Relaxed crystal structures

Er2SbSe (Pmmn), relaxed in r2SCAN:
{"group": "Pmmn", "origin": 2, "cell": {"a": 4.185, "b": 5.931, "c": 8.346}, "sites": [["Er", "2a", 0.25, 0.25, 0.1173], ["Er", "2a", 0.25, 0.25, 0.6332], ["Sb", "2b", 0.25, 0.75, 0.6277], ["Se", "2b", 0.25, 0.75, 0.1216]]}
